Relaxed structures from a DFT study of interstitial H in a stack of amorphous Al2O3 between TiN(001) electrodes

They can include metastable forms and reference structures, such as a clean host or a free molecule. Learned potentials proposed many of the starting structures, and made any amorphous part.

A periodic cell (Al68HN65O102Ti65), relaxed in r2SCAN:
301
Lattice="10.79 0 0 0 10.79 0 0.0712 -0.8978 25.9764" pbc="T T T"
N 6.674 0.225 0.042
N 8.294 2.717 0.027
Ti 10.274 3.113 0.017
Ti 1.204 5.699 0.028
Ti 9.509 7.322 0.049
N 0.833 7.706 0.013
N 9.119 9.352 0.033
Ti 8.695 0.621 0.062
Ti 2.067 1.441 0.084
Ti 5.502 6.498 0.061
N 7.475 6.91 0.075
Ti 2.894 8.163 0.093
Ti 7.118 8.983 0.129
Ti 0.349 9.702 0.117
Ti 4.631 10.633 0.092
Ti 1.656 3.559 2.047
N 3.736 3.976 2.044
Ti 3.323 6.046 2.014
Ti 6.651 0.254 2.14
N 8.724 0.653 2.145
Ti 10.792 1.08 2.11
N 2.074 1.486 2.106
Ti 4.145 1.904 2.055
N 6.227 2.316 2.082
Ti 8.308 2.729 2.132
N 10.375 3.145 2.084
Ti 5.813 4.389 2.097
N 7.885 4.799 2.104
Ti 9.957 5.206 2.079
N 1.247 5.632 2.071
N 5.403 6.466 2.107
Ti 7.472 6.872 2.148
N 9.55 7.287 2.138
Ti 0.843 7.696 2.117
N 2.906 8.123 2.117
Ti 4.985 8.549 2.094
N 7.061 8.959 2.127
Ti 2.49 10.196 2.082
N 4.572 10.622 2.112
Ti 9.141 9.359 2.167
N 0.422 9.778 2.151
N 6.642 0.241 4.238
N 10.79 1.073 4.238
Ti 2.083 1.488 4.2
N 4.155 1.908 4.197
Ti 6.226 2.321 4.224
N 8.301 2.73 4.219
Ti 10.375 3.159 4.209
N 1.663 3.563 4.197
Ti 3.735 3.976 4.186
N 5.808 4.391 4.202
Ti 7.88 4.801 4.228
N 9.962 5.218 4.198
Ti 1.259 5.639 4.199
N 3.323 6.045 4.198
Ti 5.38 6.455 4.202
N 7.472 6.878 4.244
N 0.831 7.702 4.247
Ti 2.907 8.12 4.203
N 4.984 8.537 4.194
Ti 0.422 9.775 4.244
N 2.494 10.2 4.202
Ti 4.559 10.625 4.2
Ti 8.715 0.658 4.264
Ti 9.559 7.278 4.256
Ti 7.061 8.953 4.251
N 9.131 9.367 4.272
N 4.563 -0.176 6.296
Ti 6.657 0.218 6.346
N 8.723 0.661 6.346
Ti 10.792 1.081 6.333
N 2.071 1.485 6.288
Ti 4.129 1.916 6.332
N 6.224 2.314 6.3
Ti 8.31 2.727 6.323
N 10.383 3.155 6.334
Ti 1.674 3.569 6.338
N 3.732 3.971 6.311
Ti 5.78 4.393 6.301
N 7.886 4.81 6.321
Ti 9.989 5.228 6.315
N 1.251 5.64 6.324
N 5.389 6.462 6.305
Ti 7.463 6.899 6.349
N 2.905 8.12 6.309
Ti 4.978 8.525 6.3
N 7.053 8.952 6.328
N 0.413 9.784 6.341
Ti 2.479 10.203 6.323
Ti 3.321 6.024 6.374
N 9.548 7.295 6.354
Ti 0.832 7.71 6.378
Ti 9.132 9.376 6.374
Ti 4.51 -0.242 8.324
Ti 2.107 1.395 8.312
Ti 6.277 2.393 8.316
Ti 7.879 4.76 8.343
Ti 5.397 6.444 8.335
Ti 8.681 0.696 8.361
Ti 10.279 3.297 8.389
Ti 3.802 3.975 8.382
N 5.817 4.389 8.45
N 9.951 5.257 8.429
Ti 1.232 5.671 8.367
Ti 9.561 7.225 8.366
Ti 2.944 8.203 8.356
N 4.984 8.529 8.418
Ti 6.98 8.931 8.353
Ti 0.474 9.727 8.373
N 6.636 0.231 8.548
N 4.158 1.883 8.5
N 8.306 2.739 8.487
N 1.645 3.568 8.501
N 2.487 10.19 8.472
N 10.793 1.058 8.601
N 3.356 6.05 8.617
N 7.465 6.873 8.612
N 9.137 9.35 8.595
N 0.825 7.696 8.668
H 10.595 1.317 9.575
Al 6.577 0.354 10.433
Al 4.136 1.895 10.442
Al 1.653 3.415 10.412
O 4.671 -0.061 10.472
O 2.152 1.522 10.467
O 6.104 2.215 10.487
O 10.608 3.543 10.499
O 3.514 3.69 10.478
Al 3.482 6.291 10.511
Al 7.215 6.835 10.509
O 7.225 8.82 10.529
O 8.526 0.349 10.6
O 7.865 5.005 10.63
O 5.399 6.494 10.642
O 2.891 8.1 10.563
Al 9.129 9.32 10.575
O 0.301 9.59 10.629
Al 0.851 7.744 10.711
O 1.543 5.901 10.75
O 9.666 7.49 10.887
Al 1.237 0.181 11.257
Al 6.833 3.639 11.306
Al 9.375 4.337 11.441
Al 3.819 9.401 11.385
O 8.355 2.89 11.943
O 10.714 1.106 12.05
Al 8.888 1.179 12.146
O 6.656 0.059 12.215
O 1.636 3.454 12.227
O 4.353 1.846 12.258
O 3.562 6.043 12.31
Al 6.875 9.002 12.346
O 2.502 10.254 12.262
O 7.279 7.094 12.384
O 5.072 8.64 12.448
Al 5.356 6.42 12.538
O 5.957 4.579 12.562
Al 1.811 5.867 12.557
O 8.742 9.174 12.555
O 0.949 7.514 12.688
O 9.774 5.44 12.833
Al 9.187 7.262 12.762
Al 3.116 2.805 12.934
Al 0.598 2.284 13.137
Al 5.546 0.946 13.241
O 2.071 1.61 13.807
O 8.876 0.637 13.869
O 1.485 5.023 14.043
Al 2.696 -0.16 14.121
O 6.409 2.164 14.079
Al 5.706 3.7 14.065
O 4.515 -0.097 14.156
O 10.123 2.943 14.168
O 3.908 3.669 14.246
O 5.196 6.985 14.29
Al 1.318 8.281 14.275
O 2.986 8.764 14.379
Al 4.784 8.809 14.391
Al 8.617 9.677 14.367
Al 10.597 4.668 14.482
O 6.796 9.403 14.522
O 9.304 7.961 14.59
O 0.792 9.976 14.669
Al 9.098 1.68 15.289
O 6.262 4.737 15.388
Al 2.618 4.08 15.451
O 9.407 5.448 15.544
Al 4.933 5.945 15.631
O 0.877 7.16 15.557
O 3.21 5.66 15.939
O 2.676 0.483 15.961
O 0.924 3.951 16.044
Al 9.953 7.128 16.125
O 8.393 -0.124 16.157
Al 0.966 0.083 16.157
Al 7.933 4.715 16.181
Al 6.445 10.081 16.25
O 8.116 2.881 16.291
O 4.919 9.064 16.296
O 10.574 1.424 16.372
O 5.808 1.011 16.634
Al 4.018 1.325 16.748
O 3.472 3.05 16.847
Al 1.821 6.242 16.937
O 5.176 6.529 17.243
O 9.871 8.602 17.245
Al 0.355 2.877 17.278
Al 6.816 2.253 17.423
Al 4.204 8.011 17.538
O 7.753 5.718 17.555
O 2.45 7.81 17.639
O 1.074 -0.603 17.801
O 0.185 6.538 17.762
Al 8.784 9.881 17.778
O 7.06 9.426 17.854
O 6.008 3.654 18.127
Al 0.741 8.39 18.113
Al 6.2 5.452 18.221
O 1.936 4.953 18.277
O 3.832 0.738 18.388
O 1.535 2.199 18.402
O 10.069 3.769 18.378
Al 2.859 3.482 18.577
Al 2.089 0.545 18.675
O 7.904 1.488 18.705
Al 0.22 5.271 19.088
O 4.765 8.095 19.205
Al 8.92 2.836 19.355
Al 6.31 8.888 19.367
O 9.278 9.959 19.52
O 5.471 5.508 19.824
O 0.479 8.318 19.874
O 9.642 6.168 20.027
O 5.733 1.908 20.077
O 3.743 3.319 20.096
O 7.757 3.882 20.133
O 5.76 -0.476 20.179
Al 4.324 0.737 20.207
Al 6.989 0.782 20.201
Al 5.701 3.682 20.157
O 7.545 7.987 20.184
Al 9.437 8.009 20.246
O 2.484 0.231 20.279
O 10.016 1.945 20.423
Al 4.506 6.84 20.523
O 0.913 4.472 20.605
O 2.779 6.728 20.688
Al 9.659 0.244 20.934
Al 8.652 5.115 21.05
Al 1.716 8.038 21.144
Al 0.203 3.058 21.493
O 7.986 0.365 21.577
Al 1.649 5.416 21.942
O 5.36 7.562 21.883
O 0.176 0.038 22.025
Al 2.027 0.378 21.975
O 3.993 1.109 21.982
O 1.734 2.318 22.042
Al 3.775 3.096 22.03
O 5.567 3.699 21.984
Al 7.276 7.688 21.979
O 9.166 8.196 22.003
O 9.663 4.091 22.067
O 7.488 5.908 22.065
O 2.382 9.319 22.097
O 0.824 6.948 22.23
O 3.228 4.833 22.448
Al 6.604 4.671 23.066
Al 10.349 7.671 23.228
Al 7.408 -0.203 23.284
O 6.839 8.825 23.341
O 0.955 4.415 23.563
Al 5.067 8.157 23.61
Al 4.425 0.884 23.785
O 6.212 0.973 23.825
O 3.566 2.648 23.845
Al 9.79 4.493 23.845
Al 10.732 0.131 23.883
O 1.989 0.358 23.859
O 10.684 2.019 23.926
Al 1.627 2.651 23.914
Al 3.727 5.633 23.92
O 5.481 5.707 23.941
O 3.304 7.398 23.858
Al 2.462 9.2 23.901
O 4.296 9.781 23.902
O 8.973 -0.22 24.015
O 7.973 4.045 23.985
O 9.654 6.292 24.005
O 0.51 8.985 24.001
N 3.383 5.17 25.714
N 4.232 0.978 25.831
N 10.018 4.296 25.829
N 5.132 7.712 25.801
N 10.859 0.149 25.937
N 1.729 2.655 25.86
N 5.884 3.494 25.924
N 2.539 9.277 25.894
Ti 6.374 1.41 25.959
Ti 3.896 3.059 25.958
Ti 7.886 3.878 25.964

A periodic cell (Al68HN65O102Ti65), relaxed in r2SCAN:
301
Lattice="10.79 0 0 0 10.79 0 0.0712 -0.8978 25.9764" pbc="T T T"
N 6.673 0.224 0.039
N 8.294 2.717 0.023
Ti 10.276 3.108 0.016
Ti 1.208 5.695 0.026
Ti 9.508 7.32 0.047
N 0.835 7.706 0.016
N 9.122 9.345 0.026
Ti 8.698 0.616 0.063
Ti 2.068 1.44 0.081
Ti 5.503 6.499 0.061
N 7.479 6.904 0.075
Ti 2.898 8.157 0.093
Ti 7.119 8.98 0.126
Ti 0.349 9.7 0.113
Ti 4.639 10.629 0.088
Ti 1.663 3.559 2.034
N 3.74 3.974 2.041
Ti 3.326 6.043 2.004
Ti 6.651 0.243 2.136
N 8.725 0.647 2.142
Ti 10.794 1.079 2.103
N 2.077 1.483 2.1
Ti 4.15 1.901 2.056
N 6.228 2.311 2.077
Ti 8.305 2.72 2.128
N 10.377 3.139 2.078
Ti 5.815 4.389 2.096
N 7.887 4.796 2.099
Ti 9.959 5.199 2.085
N 1.251 5.627 2.067
N 5.404 6.463 2.106
Ti 7.472 6.872 2.148
N 9.553 7.283 2.132
Ti 0.848 7.691 2.121
N 2.91 8.117 2.12
Ti 4.986 8.542 2.087
N 7.063 8.954 2.128
N 0.425 9.774 2.147
Ti 2.495 10.191 2.084
N 4.572 10.616 2.111
Ti 9.143 9.357 2.159
N 6.652 0.238 4.237
Ti 8.726 0.652 4.248
N 10.791 1.066 4.213
Ti 2.075 1.492 4.194
N 4.157 1.902 4.195
Ti 6.234 2.311 4.218
N 8.307 2.728 4.214
Ti 10.38 3.143 4.191
N 1.663 3.559 4.185
Ti 3.735 3.98 4.18
N 5.816 4.384 4.194
Ti 7.885 4.795 4.228
N 9.962 5.212 4.196
Ti 1.266 5.628 4.194
N 3.325 6.041 4.192
Ti 5.381 6.458 4.199
N 7.478 6.87 4.241
N 0.832 7.697 4.246
Ti 2.915 8.099 4.207
N 4.989 8.534 4.195
Ti 0.414 9.772 4.242
N 2.497 10.193 4.217
Ti 4.572 10.615 4.213
Ti 9.559 7.282 4.251
Ti 7.067 8.954 4.251
N 9.132 9.361 4.266
N 4.562 -0.185 6.288
Ti 6.625 0.222 6.349
Ti 0.018 1.065 6.328
N 2.081 1.477 6.279
Ti 4.149 1.894 6.321
N 6.232 2.308 6.295
Ti 8.31 2.733 6.317
N 10.383 3.147 6.332
Ti 1.67 3.545 6.332
N 3.735 3.967 6.278
Ti 5.799 4.373 6.289
N 7.892 4.802 6.316
Ti 9.984 5.234 6.304
N 1.255 5.628 6.32
N 5.396 6.456 6.302
Ti 7.479 6.877 6.344
N 2.905 8.119 6.325
Ti 4.974 8.533 6.308
N 7.06 8.947 6.332
N 0.427 9.783 6.329
Ti 2.495 10.201 6.302
N 8.719 0.651 6.356
Ti 3.323 6.04 6.381
N 9.551 7.287 6.355
Ti 0.828 7.707 6.37
Ti 9.152 9.355 6.379
Ti 4.604 -0.242 8.304
Ti 1.976 1.518 8.302
Ti 6.295 2.38 8.312
Ti 3.812 3.985 8.309
Ti 7.899 4.753 8.339
Ti 5.394 6.47 8.332
Ti 0.35 9.79 8.349
Ti 8.784 0.722 8.391
Ti 10.296 3.168 8.412
N 5.833 4.375 8.426
N 9.955 5.236 8.402
Ti 1.221 5.639 8.356
Ti 9.574 7.227 8.373
Ti 2.984 8.052 8.378
N 4.988 8.526 8.431
Ti 6.999 8.93 8.357
N 10.786 1.076 8.485
N 4.151 1.898 8.5
N 8.304 2.74 8.493
N 1.648 3.579 8.509
N 2.474 10.218 8.489
N 6.647 0.238 8.556
N 3.363 6.012 8.616
N 7.481 6.857 8.609
N 9.13 9.344 8.606
N 0.821 7.692 8.658
H 2.546 10.012 9.482
Al 6.58 0.366 10.433
Al 4.125 1.878 10.426
Al 1.62 3.476 10.435
O 4.637 -0.059 10.471
O 2.176 1.569 10.451
O 6.092 2.224 10.492
O 10.6 3.572 10.513
O 3.523 3.857 10.461
Al 3.573 5.77 10.523
Al 7.212 6.811 10.501
O 2.782 8.252 10.537
O 7.22 8.803 10.523
O 8.514 0.35 10.619
O 7.872 5.004 10.628
O 5.407 6.397 10.633
Al 9.133 9.324 10.59
O 0.291 9.643 10.613
Al 0.928 7.8 10.686
O 1.595 5.83 10.762
O 9.686 7.509 10.896
Al 1.2 0.251 11.249
Al 6.833 3.647 11.313
Al 3.783 9.407 11.432
Al 9.371 4.354 11.454
O 8.352 2.904 11.951
O 10.713 1.144 12.085
Al 8.905 1.206 12.143
O 6.614 0.044 12.206
O 4.332 1.881 12.244
O 1.665 3.408 12.235
O 3.587 6.023 12.326
Al 6.863 9.001 12.324
O 2.471 10.328 12.282
O 7.268 7.098 12.378
O 5.061 8.615 12.441
Al 5.357 6.461 12.541
O 5.962 4.586 12.57
Al 1.837 5.928 12.568
O 8.723 9.181 12.555
O 0.972 7.541 12.68
O 9.759 5.462 12.843
Al 9.183 7.278 12.752
Al 3.107 2.782 13.006
Al 5.529 0.958 13.227
Al 0.596 2.306 13.179
O 8.862 0.651 13.865
O 2.052 1.634 13.894
O 1.479 5.027 14.017
Al 2.678 -0.151 14.14
O 4.499 -0.087 14.14
O 6.398 2.167 14.069
Al 5.714 3.712 14.071
O 10.108 2.97 14.183
O 3.918 3.672 14.276
O 5.2 7.002 14.303
Al 1.312 8.297 14.278
O 2.984 8.77 14.366
Al 4.785 8.822 14.403
Al 8.599 9.691 14.362
Al 10.59 4.699 14.477
O 6.781 9.416 14.533
O 9.305 7.981 14.585
O 0.795 9.987 14.685
Al 9.089 1.688 15.294
O 6.263 4.748 15.395
Al 2.621 4.087 15.47
O 9.4 5.468 15.55
O 0.872 7.161 15.548
Al 4.932 5.954 15.635
O 3.204 5.674 15.936
O 2.683 0.468 15.99
O 0.924 3.979 16.048
Al 9.948 7.145 16.123
O 8.389 -0.107 16.158
Al 0.964 0.096 16.173
Al 7.932 4.726 16.19
O 8.109 2.891 16.295
O 4.91 9.079 16.303
Al 6.439 10.093 16.257
O 10.574 1.44 16.37
O 5.803 1.022 16.637
Al 4.016 1.334 16.763
O 3.465 3.057 16.859
Al 1.814 6.251 16.936
O 5.169 6.537 17.248
O 9.87 8.615 17.241
Al 0.355 2.894 17.276
Al 6.813 2.262 17.429
Al 4.197 8.02 17.542
O 7.747 5.726 17.564
O 2.442 7.822 17.636
O 1.061 -0.59 17.816
O 0.181 6.55 17.762
Al 8.782 9.893 17.779
O 7.059 9.434 17.855
O 6.002 3.66 18.132
Al 0.736 8.401 18.118
Al 6.193 5.459 18.225
O 1.934 4.965 18.28
O 3.832 0.75 18.401
O 1.529 2.209 18.405
O 10.066 3.779 18.378
Al 2.853 3.491 18.589
Al 2.086 0.555 18.682
O 7.904 1.492 18.705
Al 0.217 5.28 19.089
O 4.76 8.102 19.209
Al 8.921 2.84 19.355
Al 6.308 8.892 19.368
O 9.274 9.962 19.522
O 5.468 5.512 19.829
O 0.475 8.322 19.878
O 9.641 6.173 20.028
O 5.733 1.912 20.08
O 3.742 3.324 20.101
O 7.757 3.884 20.134
O 5.761 -0.473 20.182
Al 4.326 0.738 20.212
Al 6.991 0.786 20.203
Al 5.7 3.686 20.159
O 7.543 7.989 20.184
Al 9.434 8.013 20.247
O 2.483 0.23 20.282
O 10.018 1.947 20.421
Al 4.503 6.844 20.524
O 0.914 4.475 20.602
O 2.775 6.729 20.689
Al 9.659 0.248 20.934
Al 8.652 5.117 21.05
Al 1.714 8.041 21.145
Al 0.205 3.061 21.491
O 7.988 0.37 21.578
Al 1.653 5.42 21.938
O 5.359 7.563 21.884
O 0.176 0.038 22.025
Al 2.026 0.378 21.977
O 3.994 1.11 21.984
O 1.735 2.318 22.041
Al 3.776 3.097 22.032
O 5.569 3.7 21.986
Al 7.275 7.689 21.979
O 9.164 8.197 22.005
O 9.664 4.093 22.065
O 7.488 5.909 22.066
O 2.384 9.319 22.099
O 0.823 6.949 22.23
O 3.229 4.834 22.447
Al 6.606 4.673 23.065
Al 10.348 7.67 23.228
Al 7.409 -0.202 23.282
O 6.838 8.826 23.34
O 0.957 4.415 23.561
Al 5.068 8.157 23.608
Al 4.426 0.884 23.786
O 6.213 0.972 23.825
O 3.567 2.648 23.844
Al 9.795 4.492 23.844
Al 10.731 0.13 23.882
O 1.992 0.358 23.858
O 10.684 2.02 23.924
Al 1.628 2.651 23.911
Al 3.73 5.633 23.918
O 5.484 5.708 23.94
O 3.306 7.398 23.858
Al 2.463 9.198 23.903
O 4.297 9.78 23.903
O 8.973 -0.223 24.013
O 7.974 4.044 23.983
O 9.656 6.29 24.005
O 0.512 8.983 24
N 3.385 5.169 25.71
N 4.234 0.973 25.83
N 10.019 4.295 25.827
N 5.135 7.711 25.801
N 0.073 0.144 25.929
N 1.73 2.653 25.856
N 5.888 3.488 25.923
N 2.542 9.275 25.898
Ti 6.375 1.406 25.955
Ti 3.897 3.06 25.954
Ti 7.887 3.873 25.956

A periodic cell (Al68HN65O102Ti65), relaxed in r2SCAN:
301
Lattice="10.79 0 0 0 10.79 0 0.0712 -0.8978 25.9764" pbc="T T T"
N 6.679 0.226 0.044
N 8.298 2.718 0.026
Ti 10.28 3.113 0.02
Ti 1.209 5.7 0.034
N 0.837 7.705 0.015
N 9.125 9.351 0.031
Ti 8.7 0.622 0.066
Ti 2.072 1.442 0.086
Ti 5.504 6.501 0.065
N 7.482 6.911 0.078
Ti 9.512 7.321 0.052
Ti 2.902 8.162 0.095
Ti 7.124 8.983 0.128
Ti 0.354 9.703 0.119
Ti 4.64 10.633 0.094
Ti 1.664 3.562 2.047
N 3.745 3.978 2.047
Ti 3.335 6.048 2.014
Ti 6.656 0.252 2.145
N 8.73 0.652 2.144
Ti 0.008 1.079 2.11
N 2.081 1.486 2.103
Ti 4.154 1.907 2.061
N 6.234 2.318 2.084
Ti 8.31 2.729 2.131
N 10.38 3.145 2.082
Ti 5.82 4.394 2.098
N 7.89 4.801 2.108
Ti 9.96 5.207 2.085
N 1.256 5.632 2.072
N 5.409 6.467 2.115
Ti 7.473 6.871 2.149
N 9.556 7.287 2.14
Ti 0.853 7.697 2.12
N 2.914 8.124 2.123
Ti 4.99 8.547 2.088
N 7.066 8.957 2.13
Ti 2.501 10.197 2.084
N 4.577 10.622 2.114
Ti 9.148 9.355 2.164
N 0.429 9.778 2.151
N 6.654 0.244 4.242
N 10.8 1.072 4.219
Ti 2.085 1.486 4.19
N 4.161 1.908 4.202
Ti 6.236 2.325 4.226
N 8.313 2.729 4.221
Ti 10.385 3.15 4.198
N 1.671 3.562 4.196
Ti 3.744 3.979 4.193
N 5.817 4.391 4.205
Ti 7.891 4.799 4.234
N 9.972 5.215 4.203
Ti 1.268 5.64 4.204
N 3.328 6.047 4.201
Ti 5.388 6.46 4.212
N 0.839 7.702 4.25
Ti 2.917 8.119 4.21
N 4.993 8.54 4.202
Ti 0.433 9.777 4.238
N 2.502 10.201 4.204
Ti 4.566 10.621 4.207
Ti 8.736 0.659 4.253
N 7.484 6.878 4.25
Ti 9.566 7.284 4.258
Ti 7.069 8.955 4.261
N 9.142 9.37 4.272
N 4.572 -0.17 6.302
Ti 6.652 0.228 6.341
Ti 10.805 1.077 6.334
N 2.084 1.487 6.292
Ti 4.15 1.918 6.333
N 6.236 2.315 6.306
Ti 8.318 2.722 6.327
N 10.391 3.151 6.338
Ti 1.679 3.576 6.335
N 3.741 3.975 6.309
Ti 5.791 4.387 6.311
N 7.897 4.807 6.322
Ti 9.998 5.23 6.317
N 1.26 5.635 6.32
N 5.401 6.464 6.309
N 2.917 8.121 6.319
Ti 4.993 8.54 6.327
N 7.066 8.957 6.308
N 0.428 9.78 6.335
Ti 2.5 10.202 6.328
N 8.732 0.656 6.36
Ti 3.327 6.029 6.38
Ti 7.484 6.897 6.358
N 9.559 7.289 6.364
Ti 0.837 7.692 6.38
Ti 9.139 9.364 6.377
Ti 4.493 -0.225 8.328
Ti 2.015 1.408 8.321
Ti 6.3 2.391 8.322
Ti 7.909 4.741 8.334
Ti 5.402 6.443 8.326
Ti 7.045 8.958 8.293
Ti 8.806 0.727 8.397
Ti 10.308 3.182 8.415
Ti 3.817 3.974 8.371
N 9.966 5.237 8.423
Ti 1.22 5.657 8.358
Ti 9.572 7.23 8.385
Ti 2.945 8.2 8.364
Ti 0.479 9.792 8.356
N 6.646 0.24 8.533
N 10.8 1.067 8.498
N 4.16 1.891 8.503
N 8.32 2.73 8.5
N 1.658 3.573 8.501
N 5.835 4.389 8.46
N 5.007 8.545 8.468
N 2.485 10.202 8.48
N 3.36 6.053 8.613
N 7.479 6.884 8.697
N 0.83 7.699 8.674
N 9.134 9.345 8.653
H 5.946 8.709 10.168
Al 6.568 0.306 10.433
Al 4.134 1.913 10.435
Al 1.654 3.445 10.411
O 4.641 -0.055 10.493
O 2.174 1.575 10.477
O 6.102 2.193 10.491
O 10.616 3.544 10.514
O 3.519 3.749 10.485
Al 3.463 6.217 10.508
Al 7.2 6.608 10.532
O 6.813 9.023 10.537
O 8.53 0.304 10.613
O 2.881 8.086 10.589
Al 9.307 9.379 10.589
O 0.356 9.607 10.638
O 7.869 4.918 10.651
O 1.539 5.885 10.749
O 5.382 6.47 10.666
Al 0.904 7.743 10.688
O 9.681 7.526 10.88
Al 1.224 0.253 11.218
Al 6.825 3.578 11.349
Al 3.758 9.424 11.411
Al 9.383 4.29 11.468
O 8.354 2.857 11.979
O 10.706 1.117 12.066
O 6.663 0.114 12.25
Al 8.875 1.15 12.152
O 1.631 3.494 12.235
O 4.348 1.885 12.261
O 3.535 6.03 12.323
O 7.284 7.129 12.312
O 2.46 10.302 12.266
Al 6.828 9.05 12.45
Al 5.305 6.421 12.55
O 5.022 8.654 12.477
O 8.707 9.192 12.487
O 5.962 4.585 12.574
Al 1.781 5.85 12.56
Al 9.21 7.276 12.72
O 0.927 7.508 12.685
O 9.765 5.441 12.825
Al 3.112 2.842 12.938
Al 0.592 2.306 13.134
Al 5.525 0.978 13.251
O 2.066 1.649 13.819
O 8.886 0.634 13.881
Al 2.668 -0.129 14.118
O 6.393 2.184 14.103
Al 5.697 3.72 14.084
O 1.471 5.035 14.066
O 4.497 -0.083 14.156
O 10.113 2.956 14.172
O 3.903 3.698 14.257
O 5.177 6.99 14.292
Al 1.281 8.293 14.268
O 2.945 8.787 14.373
Al 4.728 8.812 14.393
Al 8.635 9.687 14.366
Al 10.589 4.675 14.502
O 9.323 7.978 14.547
O 6.806 9.384 14.467
O 0.753 9.989 14.671
Al 9.098 1.708 15.278
O 6.259 4.759 15.397
Al 2.605 4.084 15.464
O 9.391 5.467 15.544
Al 4.921 5.951 15.641
O 0.87 7.17 15.559
O 2.655 0.486 15.959
O 3.199 5.665 15.951
O 8.363 -0.159 16.145
O 0.907 3.947 16.052
Al 9.949 7.139 16.118
Al 0.945 0.085 16.164
Al 7.925 4.724 16.196
Al 6.446 10.077 16.239
O 8.109 2.889 16.289
O 4.918 9.06 16.276
O 10.549 1.424 16.38
O 5.801 1.006 16.63
Al 4.008 1.323 16.745
O 3.462 3.049 16.848
Al 1.817 6.255 16.946
O 5.172 6.54 17.247
O 9.863 8.606 17.232
Al 0.342 2.875 17.288
Al 6.808 2.253 17.424
Al 4.201 8.021 17.543
O 7.748 5.733 17.564
O 2.446 7.824 17.639
O 1.061 -0.599 17.806
O 0.182 6.546 17.767
Al 8.766 9.872 17.78
O 7.042 9.415 17.852
O 6.006 3.661 18.117
Al 0.732 8.395 18.118
Al 6.195 5.459 18.226
O 1.928 4.955 18.276
O 3.825 0.729 18.381
O 1.528 2.198 18.404
O 10.059 3.773 18.382
Al 2.85 3.484 18.582
Al 2.082 0.544 18.679
O 7.902 1.487 18.7
Al 0.215 5.273 19.095
O 4.76 8.101 19.208
Al 8.916 2.835 19.361
Al 6.305 8.888 19.377
O 9.27 9.957 19.517
O 5.465 5.51 19.826
O 0.473 8.32 19.877
O 9.637 6.167 20.029
O 5.73 1.91 20.061
O 3.741 3.319 20.093
O 7.749 3.882 20.131
O 5.757 -0.473 20.181
Al 4.322 0.738 20.206
Al 6.987 0.785 20.203
Al 5.697 3.684 20.159
O 7.543 7.985 20.187
O 2.485 0.23 20.279
Al 9.434 8.005 20.253
O 10.014 1.943 20.426
Al 4.5 6.843 20.528
O 0.907 4.467 20.607
O 2.775 6.732 20.679
Al 9.657 0.242 20.935
Al 8.646 5.113 21.051
Al 1.715 8.037 21.147
Al 0.199 3.054 21.508
O 7.984 0.366 21.576
O 5.359 7.565 21.884
O 0.177 0.035 22.022
Al 2.028 0.377 21.976
O 3.998 1.111 21.98
O 1.739 2.315 22.039
Al 3.771 3.095 22.032
O 5.566 3.696 21.983
Al 1.638 5.407 21.954
Al 7.274 7.687 21.984
O 9.164 8.194 22.007
O 9.653 4.088 22.066
O 7.483 5.906 22.065
O 2.383 9.319 22.097
O 0.822 6.946 22.23
O 3.228 4.837 22.444
Al 6.603 4.668 23.069
Al 10.35 7.671 23.233
Al 7.409 -0.203 23.288
O 6.84 8.825 23.343
O 0.951 4.408 23.545
Al 5.069 8.157 23.615
Al 4.429 0.886 23.787
O 6.216 0.974 23.825
O 3.569 2.649 23.843
Al 9.786 4.492 23.846
Al 10.733 0.131 23.884
O 1.993 0.361 23.857
O 10.685 2.021 23.917
Al 1.632 2.645 23.914
Al 3.73 5.634 23.92
O 5.483 5.707 23.94
O 3.307 7.399 23.858
Al 2.465 9.2 23.904
O 4.298 9.783 23.902
O 8.975 -0.221 24.013
O 7.971 4.044 23.987
O 9.655 6.29 24.005
O 0.514 8.985 23.999
N 3.385 5.171 25.713
N 4.238 0.98 25.832
N 10.023 4.297 25.827
N 5.139 7.714 25.798
N 0.075 0.15 25.93
N 1.733 2.657 25.858
N 5.889 3.493 25.928
N 2.545 9.279 25.895
Ti 6.377 1.412 25.961
Ti 3.901 3.063 25.959
Ti 7.891 3.879 25.967
